Relaxed surfaces of Ca2N (R-3m)

Miller indices refer to the conventional cell with roughly a = 3.6 Å, c = 19.1 Å. A slab's termination, or an adsorbate's site, needn't be the most stable one. Unless it was free, the lattice is the bulk crystal's, which may come from another functional.

A (0001) slab (4 Ca and 2 N atoms), relaxed in r2SCAN with the first 2 atoms held:
6
Lattice="3.5904 0 0 -1.7952 3.1094 0 0 0 23.9512" pbc="T T F"
Ca 1.795 1.036 10.001
Ca 0 2.073 13.951
Ca 0 0 7.506
N 0 2.073 8.684
N 1.795 1.036 15.268
Ca 0 0 16.445

A (1 0 -1 10) slab (18 Ca and 9 N atoms), relaxed in r2SCAN:
27
Lattice="3.5904 0 0 0 12.2027 0 0 0 29.1704" pbc="T T F"
Ca 0 7.204 7.623
N 1.795 5.788 8.277
Ca 0 4.289 8.59
Ca 1.795 9.999 9.16
N 0 8.52 9.655
Ca 1.795 6.956 10.304
Ca 0 0.555 10.794
N 1.795 11.202 11.24
Ca 0 9.673 11.819
Ca 1.795 3.18 12.433
N 0 1.62 12.937
Ca 1.795 0.096 13.463
Ca 0 5.821 14.076
N 1.795 4.28 14.585
Ca 0 2.738 15.095
Ca 1.795 8.464 15.707
N 0 6.939 16.233
Ca 1.795 5.379 16.737
Ca 0 11.089 17.351
N 1.795 9.56 17.931
Ca 0 8.004 18.376
Ca 1.795 1.603 18.866
N 0 0.039 19.516
Ca 1.795 10.763 20.011
Ca 0 4.27 20.58
N 1.795 2.771 20.894
Ca 0 1.356 21.547

A (0 1 -1 11) slab (20 Ca and 10 N atoms), relaxed in r2SCAN:
30
Lattice="3.5904 0 0 1.7952 13.0945 0 0 0 31.9723" pbc="T T F"
Ca 3.59 3.85 8.933
Ca 1.795 0.292 9.195
N 1.795 2.588 9.644
Ca 1.795 10.367 10.51
N 1.795 12.765 10.69
Ca 3.59 2.032 11.212
Ca 3.59 7.511 12.045
N 3.59 9.944 12.036
Ca 3.59 12.359 12.3
Ca 1.795 4.816 13.645
N 1.795 7.248 13.615
Ca 1.795 9.642 13.701
Ca 3.59 2.105 15.155
N 3.59 4.558 15.21
Ca 3.59 6.97 15.272
Ca 3.59 12.479 16.701
N 1.795 1.796 16.762
Ca 1.795 4.249 16.817
Ca 3.59 1.538 18.327
Ca 1.795 9.806 18.272
N 1.795 12.201 18.357
Ca 3.59 7.09 19.672
N 3.59 9.505 19.936
Ca 3.59 11.938 19.927
Ca 1.795 4.323 20.761
N 1.795 6.683 21.282
Ca 1.795 9.082 21.462
N 3.59 3.767 22.328
Ca 3.59 6.063 22.777
Ca 1.795 2.504 23.039

A (10-17) slab (16 Ca and 8 N atoms), relaxed in r2SCAN:
24
Lattice="3.5904 0 0 -1.7952 9.7015 0 0 0 29.9561" pbc="T T F"
Ca 0 9.179 7.576
Ca 0 6.134 8.011
N 1.795 7.662 7.95
Ca 0 1.98 9.574
N 1.795 0.391 9.791
Ca 1.795 8.465 10.157
Ca 1.795 4.33 11.635
N 0 2.716 11.869
Ca 1.795 1.129 12.133
Ca 0 6.654 13.704
N 1.795 5.047 13.942
Ca 0 3.448 14.193
Ca 1.795 8.979 15.763
N 0 7.38 16.014
Ca 1.795 5.773 16.252
Ca 1.795 1.597 17.823
N 0 0.01 18.087
Ca 0 8.097 18.321
Ca 0 3.962 19.799
N 1.795 2.335 20.165
Ca 0 0.745 20.382
Ca 1.795 6.293 21.945
N 0 4.765 22.006
Ca 1.795 3.248 22.38
